Relaxed structures from a DFT study of the intrinsic stacking fault on (111) in a random zinc-blende InP0.75As0.25 alloy

They can include metastable forms and reference structures, such as a clean host or a free molecule. Learned potentials proposed many of the starting structures, and made any amorphous part.

The alloy (18 As, 72 In and 54 P atoms), relaxed in r2SCAN:
144
Lattice="12.6358 -7.2953 0 0 14.5906 0 -2.106 1.2159 20.6518" pbc="T T T"
In 8.486 -4.84 0.426
In 10.542 -1.227 0.377
In 8.423 2.453 0.42
In 10.597 6.039 0.405
In 2.11 -1.161 0.475
In 6.297 -1.157 0.451
In 0.007 2.433 0.453
In 4.187 2.453 0.45
In 2.097 6.072 0.457
In 6.264 6.055 0.454
In -0.038 9.693 0.477
In 4.213 9.669 0.49
P 2.112 -1.209 3.045
P 6.268 -1.199 3.022
As 10.553 -1.216 3.015
P 0.037 2.429 3.031
P 4.195 2.435 3.022
P 8.415 2.437 2.993
P 2.129 6.081 3.033
P 6.271 6.076 3.018
As 10.558 6.056 3.036
P 0.006 9.718 3.049
As 8.42 -4.849 3.053
P 4.192 9.726 3.056
In 8.37 0.012 3.825
In 6.31 3.646 3.812
In 10.595 -3.677 3.941
In 6.263 -3.609 3.907
In 0.051 0.028 3.927
In 4.193 0.02 3.89
In 10.523 3.579 3.909
In 2.114 3.663 3.887
In 0.062 7.311 3.91
In 4.204 7.307 3.906
In 8.373 7.25 3.868
In 2.094 10.952 3.881
As 6.302 3.656 6.437
P 10.569 -3.65 6.497
P 0.027 0.004 6.489
P 4.17 -0.016 6.458
As 8.424 -0.023 6.451
P 10.555 3.641 6.47
P 2.084 3.654 6.455
P 0.036 7.293 6.475
P 4.185 7.328 6.469
As 8.428 7.301 6.497
P 2.104 10.942 6.451
P 6.295 10.946 6.475
In 8.433 -2.506 7.328
In 2.11 1.237 7.329
In 6.255 1.186 7.305
In 10.582 1.224 7.296
In 0.01 4.878 7.347
In 4.154 4.906 7.291
In 2.1 8.534 7.341
In 0.016 12.157 7.303
In 4.195 12.153 7.314
In 10.592 -6.056 7.352
In 8.464 4.823 7.369
In 6.266 8.535 7.352
P 10.547 -6.071 9.915
P 8.441 -2.484 9.894
P 2.079 1.216 9.894
As 6.301 1.208 9.925
As 10.556 1.206 9.923
P 0.002 4.85 9.915
As 4.196 4.893 9.918
P 8.443 4.885 9.925
P 2.116 8.53 9.913
P 6.32 8.535 9.918
P 4.197 12.129 9.876
P 0.013 12.157 9.869
In 6.322 -1.298 10.705
In 2.106 -1.216 10.695
In 10.562 6.087 10.711
In 10.527 -1.283 10.781
In 0.001 2.431 10.78
In 4.141 2.418 10.8
In 8.434 2.482 10.799
In 2.047 6.123 10.797
In 6.361 6.124 10.777
In 4.214 9.721 10.776
In 8.435 9.704 10.773
In 0.054 9.764 10.792
As 6.33 -1.24 13.326
P 10.551 -1.234 13.346
P -0.001 2.47 13.349
P 6.307 6.098 13.343
As 10.53 6.079 13.342
P 4.212 9.697 13.344
P 8.431 9.716 13.344
As 2.098 13.366 13.326
P 8.43 2.446 13.353
P 4.185 2.482 13.353
P 2.086 6.087 13.359
P 0.008 9.704 13.357
In 10.519 -3.65 14.212
In 8.475 0.018 14.161
In 0 0.071 14.236
In 4.218 0.067 14.173
In 10.545 3.603 14.224
In 2.087 3.674 14.228
In 6.318 3.664 14.153
In -0.003 7.286 14.215
In 4.192 7.277 14.193
In 8.387 7.309 14.224
In 2.113 10.882 14.217
In 6.319 10.879 14.213
P 10.543 -3.666 16.778
P -0.009 0.019 16.795
As 4.182 0.004 16.793
As 8.458 -0.009 16.794
P 10.562 3.65 16.783
P 2.07 3.673 16.798
As 6.311 3.682 16.785
P 0.012 7.294 16.786
P 4.187 7.297 16.763
P 8.441 7.301 16.786
P 2.099 10.909 16.772
P 6.326 10.896 16.768
In 10.532 -6.075 17.649
In 8.431 -2.505 17.639
In 8.486 4.885 17.65
In 6.308 8.472 17.592
In 4.212 12.09 17.592
In 0.023 12.172 17.594
In 6.318 1.22 17.705
In 10.598 1.247 17.679
In 2.047 1.261 17.684
In -0.026 4.879 17.657
In 4.149 4.9 17.672
In 2.102 8.501 17.652
P 10.55 -6.06 20.224
As 4.213 -2.424 20.224
P 8.462 -2.438 20.206
P 10.544 1.212 20.242
P 8.436 4.838 20.219
P -0.013 4.873 20.235
P 4.188 4.857 20.244
P 2.083 8.487 20.23
As 6.321 8.482 20.22
As -0.008 12.164 20.237
P 6.319 1.23 20.266
P 2.09 1.259 20.251

The alloy (18 As, 72 In and 54 P atoms), relaxed in r2SCAN:
144
Lattice="12.6358 -7.2953 0 0 14.5906 0 0 -2.4318 20.652" pbc="T T T"
In 10.537 -1.223 0.422
In 0.015 2.43 0.384
In 12.598 2.397 0.404
In 8.412 2.462 0.422
In 10.593 6.048 0.405
In 8.472 -4.85 0.483
In 2.114 -1.164 0.472
In 6.299 -1.156 0.455
In 4.197 2.458 0.459
In 2.095 6.066 0.459
In 6.268 6.051 0.48
In 4.209 9.665 0.492
P 8.392 -4.854 3.045
P 2.142 -1.211 3.044
P 6.3 -1.209 3.025
P 10.524 -1.224 2.994
As 0.026 2.434 3.02
P 4.233 2.441 3.034
P 8.385 2.439 2.994
P 2.119 6.073 3.036
P 6.291 6.087 3.049
As 10.528 6.085 3.038
As 0.009 9.703 3.035
P 4.218 9.713 3.058
In 10.486 -3.638 3.848
In 8.421 0.006 3.794
In 6.301 -3.632 3.878
In 12.632 -0.072 3.901
In 0.059 -0.03 3.941
In 4.222 0.022 3.891
In 10.473 3.605 3.886
In 2.169 3.67 3.911
In 6.316 3.665 3.891
In 4.198 7.294 3.906
In 8.373 7.323 3.906
In 2.151 10.965 3.91
P 6.276 -3.665 6.45
As 8.411 0.012 6.423
As 10.534 -3.671 6.469
P 0.036 -0.002 6.497
P 4.191 0.008 6.458
P 2.142 3.646 6.476
P 6.293 3.681 6.46
As 10.532 3.654 6.509
P 0.027 7.287 6.464
P 4.209 7.29 6.468
P 8.403 7.293 6.474
P 2.131 10.945 6.477
In 10.537 -6.156 7.334
In 8.359 -2.457 7.299
In 4.214 -2.413 7.321
In 2.115 1.231 7.345
In 6.264 1.261 7.285
In 0.057 4.875 7.303
In 4.209 4.88 7.345
In 2.12 8.511 7.305
In 6.304 8.506 7.312
In 10.572 1.172 7.367
In 8.369 4.885 7.358
In 0.065 12.182 7.352
P 10.544 -6.129 9.898
P 4.181 -2.43 9.889
As 8.405 -2.435 9.921
P 2.106 1.206 9.913
As 6.301 1.248 9.913
P 10.547 1.239 9.924
As 0.026 4.858 9.928
P 4.221 4.884 9.916
P 8.424 4.89 9.923
P 2.116 8.514 9.87
P 6.303 8.484 9.874
P 0.016 12.17 9.915
In 8.425 -4.941 10.705
In 0.03 9.736 10.714
In 4.212 9.73 10.693
In 12.633 -4.928 10.783
In 2.105 -1.213 10.779
In 6.245 -1.229 10.795
In 10.538 -1.163 10.8
In 4.152 2.476 10.796
In 8.465 2.477 10.777
In 2.16 6.121 10.793
In 6.319 6.076 10.777
In 10.541 6.058 10.774
As 8.436 -4.89 13.326
P 2.103 -1.177 13.349
P 6.292 -1.172 13.349
P 0.023 2.411 13.348
P 8.413 2.445 13.342
P 6.321 6.047 13.344
P 10.539 6.067 13.345
As 0.001 9.724 13.344
As 4.208 9.715 13.325
P 10.537 -1.205 13.354
P 4.194 2.435 13.358
P 2.116 6.057 13.358
In 12.624 -7.298 14.221
In 6.325 -3.584 14.18
In 10.58 -3.633 14.159
In 4.196 0.022 14.223
In 8.423 0.011 14.152
In 2.106 3.639 14.211
In 6.299 3.628 14.192
In 10.491 3.659 14.22
In 0.015 7.248 14.228
In 4.224 7.232 14.219
In 8.427 7.23 14.213
In 2.11 11.013 14.228
As 10.557 -3.66 16.791
As 6.29 -3.645 16.803
P 0.006 -0.013 16.789
P 4.18 0.023 16.792
As 8.412 0.031 16.784
P 2.12 3.649 16.781
P 6.294 3.654 16.763
P 10.54 3.659 16.781
P 0.03 7.296 16.789
P 4.211 7.259 16.774
P 8.431 7.25 16.77
P 2.103 10.965 16.785
In 2.088 1.233 17.645
In 10.584 1.243 17.642
In 8.411 4.831 17.599
In 6.32 8.441 17.605
In 2.135 8.527 17.579
In 0.003 12.156 17.635
In 10.524 -6.147 17.657
In 4.154 -2.385 17.687
In 8.428 -2.427 17.716
In 6.254 1.257 17.668
In 0.062 4.883 17.673
In 4.209 4.852 17.659
P 10.544 -6.082 20.228
P 2.109 1.227 20.219
P 6.292 1.218 20.24
P 10.528 1.201 20.209
P 0.007 4.84 20.235
P 4.192 4.833 20.24
As 8.421 4.841 20.23
As 2.11 8.52 20.217
As 6.321 8.515 20.239
P 0.023 12.164 20.206
P 4.199 -2.385 20.256
P 8.43 -2.412 20.278

The alloy (18 As, 72 In and 54 P atoms), relaxed in r2SCAN:
144
Lattice="12.6358 -7.2953 0 0 14.5906 0 2.106 1.2159 20.6517" pbc="T T T"
In 12.642 -4.854 0.386
In 2.116 -1.163 0.402
In 10.521 -1.223 0.436
In 12.601 2.401 0.449
In 8.41 2.452 0.437
In 2.103 6.063 0.388
In 10.585 6.053 0.449
In 8.483 -4.84 0.495
In 6.303 -1.152 0.465
In 4.195 2.453 0.458
In 6.272 6.049 0.478
In 4.215 9.66 0.49
As 12.625 -4.853 3.025
P 6.319 -1.207 3.038
P 10.487 -1.213 3.012
P 4.243 2.435 3.034
P 8.409 2.437 3.013
P 12.622 2.421 3.014
As 2.13 6.081 3.023
P 6.336 6.079 3.047
P 10.507 6.073 3.014
As 2.124 13.361 3.034
P 4.228 9.709 3.058
P 8.419 9.741 3.06
In 12.579 -0.001 3.838
In 10.522 3.645 3.816
In 10.487 -3.61 3.924
In 4.259 0.03 3.923
In 8.409 0.016 3.872
In 2.16 3.615 3.933
In 6.327 3.658 3.89
In 4.273 7.308 3.929
In 8.428 7.31 3.879
In 12.588 7.26 3.888
In 2.102 10.875 3.893
In 6.312 10.956 3.881
P 8.385 -0.017 6.444
As 10.513 3.657 6.44
P 10.513 -3.644 6.486
P 4.239 0.005 6.486
As 12.637 -0.028 6.461
P 2.142 3.643 6.492
P 6.297 3.651 6.456
P 4.247 7.291 6.488
P 8.4 7.329 6.451
As 12.641 7.306 6.51
P 2.133 10.939 6.459
P 6.318 10.944 6.451
In 12.649 -2.508 7.34
In 8.408 -2.435 7.311
In 6.325 1.233 7.325
In 10.465 1.185 7.303
In 4.221 4.872 7.346
In 8.365 4.911 7.287
In 2.157 8.525 7.297
In 6.317 8.534 7.336
In 4.228 12.157 7.301
In 2.172 1.241 7.357
In 12.679 4.822 7.366
In 10.474 8.533 7.356
P 8.405 -2.462 9.874
P 12.651 -2.485 9.903
P 2.121 1.224 9.919
P 6.288 1.215 9.891
As 10.51 1.207 9.924
P 4.211 4.849 9.915
As 8.403 4.893 9.915
P 12.652 4.885 9.923
As 2.129 8.504 9.924
P 6.325 8.531 9.91
P 10.527 8.533 9.921
P 4.221 12.158 9.867
In 10.53 -1.299 10.705
In 6.315 -1.216 10.693
In 2.135 13.381 10.714
In 12.644 -4.889 10.776
In 4.211 2.431 10.782
In 8.352 2.417 10.796
In 12.642 2.483 10.799
In 2.103 6.014 10.783
In 6.255 6.125 10.796
In 10.569 6.121 10.775
In 8.423 9.721 10.775
In 4.264 9.765 10.792
P 12.644 -4.876 13.347
As 6.313 -1.222 13.324
As 10.546 -1.242 13.326
P 2.132 6.062 13.348
P 10.522 6.094 13.34
P 8.428 9.696 13.342
As 2.108 13.375 13.345
P 12.644 2.446 13.353
P 4.212 2.473 13.352
P 8.404 2.479 13.35
P 6.3 6.09 13.358
P 4.222 9.708 13.358
In 10.532 -3.713 14.215
In 12.688 0.017 14.156
In 4.215 0.073 14.237
In 8.435 0.064 14.175
In 2.094 3.647 14.216
In 6.306 3.675 14.217
In 10.532 3.663 14.158
In 4.212 7.291 14.218
In 8.41 7.276 14.191
In 12.596 7.306 14.223
In 2.12 10.899 14.227
In 6.332 10.884 14.213
P 10.535 -3.695 16.772
P 4.203 0.021 16.795
As 8.399 -0.001 16.796
As 12.662 -0.01 16.788
P 2.106 3.633 16.782
P 6.29 3.672 16.783
As 10.524 3.682 16.792
P 4.221 7.299 16.789
P 8.408 7.297 16.762
P 12.642 7.3 16.784
P 2.127 10.945 16.788
P 6.32 10.909 16.767
In 8.427 -2.502 17.61
In 2.097 1.215 17.638
In 4.193 4.872 17.631
In 6.323 8.501 17.643
In 10.52 8.479 17.609
In 4.237 12.164 17.574
In 12.628 -2.496 17.652
In 10.531 1.221 17.713
In 6.267 1.264 17.673
In 8.362 4.902 17.673
In 12.691 4.893 17.667
In 2.159 8.538 17.681
As 8.432 -2.426 20.248
P 12.648 -2.425 20.222
P 2.108 1.228 20.209
P 6.319 1.265 20.239
P 4.214 4.859 20.202
P 8.4 4.861 20.246
P 12.636 4.853 20.241
P 2.097 8.497 20.246
P 6.313 8.483 20.219
As 10.53 8.495 20.242
As 4.213 12.151 20.211
P 10.532 1.235 20.275

The alloy (18 As, 72 In and 54 P atoms), relaxed in r2SCAN:
144
Lattice="12.6358 -7.2953 0 0 14.5906 0 0 -2.4318 20.6519" pbc="T T T"
In 10.569 -6.057 0.39
In 8.476 -2.416 0.434
In 2.098 1.234 0.446
In 6.309 1.224 0.439
In 10.558 1.225 0.422
In 4.201 4.846 0.444
In 8.409 4.796 0.44
In 0.016 4.868 0.366
In 12.591 4.906 0.394
In 4.206 -2.366 0.469
In 2.111 8.468 0.468
In 6.261 8.47 0.494
As 10.517 -6.096 3.019
P 4.23 -2.419 3.038
P 8.395 -2.424 2.999
P 2.134 1.223 3.022
P 6.304 1.224 3.012
P 10.532 1.223 2.991
P 8.388 4.835 3.012
As 0.02 4.887 3.005
P 4.221 4.861 3.018
P 2.129 8.511 3.038
As 0.011 12.161 3.025
P 6.29 8.494 3.06
In 8.422 0.01 3.798
In 6.316 -3.655 3.874
In 10.483 -3.613 3.858
In 0.055 0.036 3.935
In 4.22 0.001 3.887
In 2.158 3.629 3.903
In 6.302 3.64 3.884
In 10.479 3.63 3.86
In 8.371 7.244 3.898
In 4.199 7.271 3.904
In 0.002 7.367 3.897
In 2.164 10.924 3.9
As 8.41 0.013 6.433
P 6.283 -3.674 6.451
As 10.529 -3.671 6.481
P 0.037 0.007 6.497
P 4.187 0.005 6.46
P 2.138 3.641 6.474
P 6.287 3.676 6.46
As 10.534 3.66 6.493
P 0.028 7.317 6.466
P 4.207 7.283 6.473
P 8.406 7.276 6.473
P 2.137 10.938 6.475
In 10.534 -6.16 7.337
In 8.357 -2.456 7.307
In 4.219 -2.418 7.316
In 6.259 1.257 7.289
In 0.054 4.89 7.282
In 4.205 4.874 7.346
In 2.126 8.514 7.321
In 6.309 8.495 7.308
In 0.069 12.184 7.337
In 2.114 1.231 7.353
In 10.568 1.184 7.372
In 8.367 4.873 7.361
P 10.543 -6.132 9.9
P 4.183 -2.435 9.885
As 8.404 -2.438 9.927
P 2.106 1.203 9.918
As 6.299 1.243 9.917
P 10.546 1.243 9.926
As 0.028 4.863 9.912
P 4.219 4.878 9.917
P 8.424 4.882 9.924
P 2.12 8.511 9.882
P 6.305 8.478 9.872
P 0.017 12.169 9.904
In 8.424 -4.945 10.708
In 0.031 9.739 10.712
In 4.218 9.728 10.697
In 12.631 -4.923 10.775
In 2.106 -1.219 10.776
In 6.243 -1.233 10.799
In 10.54 -1.163 10.794
In 4.151 2.473 10.801
In 8.462 2.473 10.783
In 2.159 6.116 10.797
In 6.319 6.071 10.775
In 10.541 6.054 10.771
As 8.438 -4.886 13.33
P 2.104 -1.175 13.345
P 10.539 -1.199 13.349
P 0.023 2.419 13.341
P 8.413 2.448 13.347
P 6.321 6.047 13.342
P 10.537 6.07 13.343
As 0 9.732 13.342
As 4.211 9.72 13.329
P 6.294 -1.17 13.352
P 4.192 2.438 13.362
P 2.115 6.059 13.362
In 12.625 -7.292 14.207
In 6.328 -3.582 14.187
In 10.582 -3.626 14.159
In 4.196 0.022 14.223
In 8.425 0.013 14.153
In 2.104 3.641 14.217
In 6.298 3.628 14.194
In 10.491 3.663 14.224
In 4.224 7.234 14.216
In 8.425 7.231 14.213
In 0.014 7.256 14.224
In 2.11 11.016 14.232
As 10.566 -3.652 16.791
As 6.296 -3.65 16.811
P 0.006 -0.01 16.774
P 4.18 0.013 16.791
As 8.418 0.027 16.786
P 2.117 3.645 16.789
P 6.29 3.644 16.764
P 10.539 3.659 16.786
P 8.431 7.245 16.77
P 0.025 7.306 16.785
P 4.211 7.253 16.771
P 2.098 10.964 16.79
In 10.528 -6.142 17.637
In 2.088 1.222 17.639
In 8.405 4.824 17.593
In 6.319 8.434 17.601
In 2.135 8.523 17.573
In 0 12.168 17.629
In 4.155 -2.394 17.684
In 8.434 -2.429 17.717
In 6.257 1.244 17.662
In 10.579 1.248 17.65
In 4.208 4.848 17.656
In 0.067 4.901 17.669
P 10.549 -6.072 20.198
P 4.199 -2.392 20.246
P 2.111 1.212 20.206
P 6.292 1.206 20.227
P 10.525 1.211 20.214
P 4.193 4.829 20.23
As 8.412 4.841 20.218
P 0.014 4.87 20.225
As 2.104 8.511 20.204
As 6.32 8.504 20.23
P 0.018 12.185 20.193
P 8.435 -2.412 20.272

The alloy (18 As, 72 In and 54 P atoms), relaxed in r2SCAN:
144
Lattice="12.6358 -7.2953 0 0 14.5906 0 2.106 1.2159 20.652" pbc="T T T"
In 10.564 -6.046 0.392
In 12.646 -2.44 0.361
In 2.105 1.235 0.441
In 6.315 1.218 0.449
In 10.544 1.22 0.426
In 4.2 4.845 0.445
In 8.406 4.799 0.44
In 12.59 4.902 0.374
In 4.21 -2.365 0.472
In 8.483 -2.414 0.462
In 2.116 8.468 0.456
In 6.26 8.473 0.488
P 8.411 -2.42 3.035
As 12.645 -2.433 2.999
P 2.148 1.225 3.015
P 6.315 1.214 3.024
P 10.508 1.214 2.996
P 8.38 4.843 3.012
P 4.22 4.861 3.02
As 12.649 4.862 3
P 2.138 8.512 3.024
As 10.51 8.518 3.023
P 4.236 12.175 3.041
P 6.287 8.502 3.051
In 12.638 0.059 3.833
In 10.48 3.633 3.83
In 10.487 -3.611 3.937
In 4.227 0.002 3.898
In 8.413 0.003 3.876
In 2.156 3.63 3.903
In 6.299 3.632 3.882
In 4.206 7.272 3.904
In 8.368 7.258 3.891
In 12.69 7.334 3.883
In 2.164 10.926 3.884
In 6.322 10.937 3.879
P 10.512 -3.647 6.5
P 4.233 0.001 6.474
P 8.385 -0.022 6.452
As 12.641 -0.018 6.462
P 2.138 3.644 6.475
P 6.287 3.648 6.456
As 10.507 3.658 6.456
P 4.232 7.285 6.474
P 8.389 7.317 6.466
As 12.658 7.318 6.511
P 2.147 10.946 6.457
P 6.32 10.937 6.456
In 12.652 -2.503 7.335
In 8.407 -2.439 7.319
In 6.319 1.229 7.317
In 10.465 1.184 7.309
In 4.211 4.872 7.343
In 8.354 4.902 7.301
In 2.158 8.532 7.299
In 6.305 8.525 7.333
In 10.474 8.525 7.348
In 4.236 12.161 7.308
In 2.182 1.249 7.365
In 12.686 4.827 7.352
P 8.408 -2.462 9.881
P 12.654 -2.481 9.899
P 2.127 1.23 9.923
P 6.287 1.213 9.886
As 10.513 1.206 9.929
P 4.21 4.85 9.911
As 8.402 4.891 9.926
P 12.656 4.889 9.912
As 2.133 8.509 9.925
P 6.321 8.528 9.908
P 10.53 8.53 9.915
P 4.227 12.16 9.873
In 10.533 -1.3 10.709
In 6.319 -1.214 10.7
In 2.138 13.384 10.711
In 12.644 -4.887 10.771
In 4.217 2.434 10.784
In 8.35 2.412 10.797
In 12.645 2.489 10.795
In 2.104 6.018 10.781
In 6.252 6.124 10.798
In 10.572 6.12 10.775
In 8.423 9.716 10.77
In 4.267 9.767 10.796
P 12.64 -4.876 13.343
As 6.312 -1.226 13.331
As 10.543 -1.243 13.331
P 12.642 2.448 13.349
P 2.128 6.064 13.345
P 10.519 6.092 13.341
P 8.425 9.69 13.338
As 2.105 13.375 13.342
P 4.21 2.471 13.351
P 8.398 2.473 13.351
P 6.294 6.084 13.36
P 4.22 9.706 13.362
In 10.528 -3.716 14.212
In 12.687 0.021 14.157
In 4.213 0.072 14.234
In 8.432 0.062 14.185
In 2.092 3.648 14.209
In 6.303 3.67 14.224
In 10.528 3.659 14.153
In 4.209 7.288 14.219
In 8.403 7.271 14.19
In 12.596 7.307 14.223
In 2.119 10.9 14.227
In 6.331 10.879 14.217
P 10.536 -3.696 16.769
P 4.204 0.026 16.792
As 8.403 0 16.808
As 12.673 0.001 16.789
P 2.111 3.642 16.776
P 6.289 3.665 16.791
As 10.524 3.675 16.786
P 4.223 7.297 16.79
P 8.4 7.291 16.761
P 12.648 7.308 16.785
P 6.324 10.904 16.772
P 2.133 10.955 16.788
In 8.429 -2.504 17.607
In 12.63 -2.49 17.631
In 2.105 1.23 17.633
In 4.196 4.873 17.635
In 12.685 4.895 17.65
In 10.513 8.472 17.593
In 4.246 12.173 17.568
In 10.539 1.218 17.716
In 6.264 1.256 17.683
In 8.365 4.893 17.667
In 6.319 8.496 17.651
In 2.173 8.551 17.678
As 8.434 -2.433 20.239
P 12.647 -2.421 20.191
P 2.12 1.247 20.197
P 6.31 1.255 20.245
P 8.397 4.849 20.232
P 4.218 4.86 20.202
P 12.625 4.854 20.214
P 2.115 8.514 20.236
P 6.303 8.474 20.224
As 10.519 8.49 20.217
As 4.215 12.159 20.197
P 10.537 1.228 20.271

The alloy (18 As, 72 In and 54 P atoms), relaxed in r2SCAN:
144
Lattice="12.6358 -7.2953 0 0 14.5906 0 -2.106 1.2159 20.6516" pbc="T T T"
In 10.576 -6.045 0.394
In 8.484 -2.422 0.447
In 2.098 1.233 0.45
In 6.31 1.212 0.426
In 10.558 1.227 0.443
In 4.194 4.85 0.439
In 8.421 4.792 0.421
In 0.01 4.866 0.369
In 12.587 4.905 0.404
In 4.208 -2.369 0.473
In 2.11 8.466 0.462
In 6.256 8.474 0.482
As 10.526 -6.073 3.025
P 4.234 -2.426 3.042
P 8.411 -2.435 3.016
P 2.134 1.221 3.026
P 6.306 1.202 2.995
P 10.531 1.226 3.017
P 8.407 4.83 2.988
As 0.006 4.883 3.01
P 4.209 4.869 3.012
P 2.126 8.508 3.03
P 6.282 8.501 3.044
As 0.003 12.16 3.038
In 8.42 -0.002 3.81
In 6.307 3.632 3.804
In 8.37 7.247 3.839
In 10.488 -3.608 3.931
In 0.052 0.039 3.942
In 4.219 -0.005 3.887
In 2.146 3.631 3.899
In 10.477 3.633 3.904
In 4.199 7.282 3.903
In 0.009 7.358 3.903
In 2.163 10.918 3.892
In 6.325 10.934 3.884
As 8.429 -0.028 6.446
As 6.299 3.657 6.437
P 10.548 -3.639 6.493
P 0.031 0.008 6.505
P 4.175 -0.023 6.46
P 2.085 3.649 6.469
P 10.549 3.655 6.471
P 0.023 7.306 6.473
P 4.181 7.32 6.474
As 8.43 7.3 6.478
P 2.115 10.934 6.464
P 6.31 10.933 6.464
In 10.587 -6.049 7.342
In 8.425 -2.502 7.349
In 2.118 1.234 7.338
In 6.26 1.185 7.298
In 10.573 1.236 7.299
In 0 4.884 7.328
In 4.153 4.903 7.302
In 2.098 8.528 7.346
In 6.269 8.525 7.347
In 4.211 12.144 7.308
In 0.021 12.157 7.301
In 8.458 4.829 7.371
P 10.542 -6.066 9.907
P 8.434 -2.479 9.908
P 2.08 1.214 9.901
As 6.302 1.209 9.921
As 10.553 1.213 9.925
P -0.003 4.853 9.901
As 4.194 4.892 9.927
P 8.439 4.891 9.926
P 2.112 8.527 9.917
P 6.319 8.533 9.914
P 4.201 12.127 9.873
P 0.013 12.157 9.869
In 6.316 -1.294 10.714
In 10.562 6.091 10.707
In 2.11 13.371 10.695
In 10.528 -1.279 10.779
In -0.002 2.434 10.772
In 4.144 2.414 10.803
In 8.431 2.488 10.799
In 2.04 6.12 10.797
In 6.358 6.126 10.783
In 4.214 9.719 10.772
In 8.432 9.704 10.773
In 0.053 9.766 10.795
As 6.332 -1.24 13.334
P 10.556 -1.233 13.343
P 0 2.471 13.343
P 6.31 6.094 13.348
As 10.532 6.08 13.338
P 4.216 9.692 13.34
P 8.432 9.715 13.344
As 2.106 13.364 13.328
P 8.433 2.448 13.352
P 4.192 2.475 13.356
P 2.086 6.083 13.36
P 0.011 9.703 13.36
In 10.52 -3.649 14.209
In 8.479 0.02 14.157
In 0.004 0.071 14.227
In 4.222 0.064 14.19
In 10.547 3.605 14.223
In 2.091 3.669 14.222
In 6.32 3.66 14.159
In -0.001 7.286 14.218
In 4.193 7.274 14.193
In 8.387 7.308 14.224
In 2.119 10.88 14.216
In 6.319 10.876 14.212
P 10.534 -3.658 16.775
P -0.012 0.023 16.786
As 4.189 0.005 16.812
As 8.459 -0.001 16.788
P 2.072 3.664 16.791
As 6.31 3.677 16.791
P 10.556 3.658 16.783
P 0.008 7.295 16.79
P 4.185 7.294 16.764
P 8.432 7.308 16.786
P 2.104 10.906 16.772
P 6.322 10.896 16.769
In 10.528 -6.07 17.633
In 8.42 -2.492 17.63
In -0.021 4.871 17.639
In 8.477 4.894 17.646
In 2.101 8.498 17.649
In 6.299 8.475 17.596
In 4.212 12.088 17.6
In 0.027 12.174 17.575
In 6.331 1.22 17.721
In 2.044 1.255 17.681
In 10.594 1.255 17.674
In 4.147 4.895 17.665
P 10.547 -6.056 20.198
As 4.219 -2.433 20.229
P 8.443 -2.421 20.19
P 10.539 1.221 20.231
P 2.089 1.251 20.243
P 0.001 4.858 20.207
P 4.185 4.851 20.23
P 8.427 4.851 20.208
P 2.085 8.478 20.221
As 6.312 8.493 20.22
As -0.004 12.16 20.208
P 6.338 1.23 20.277
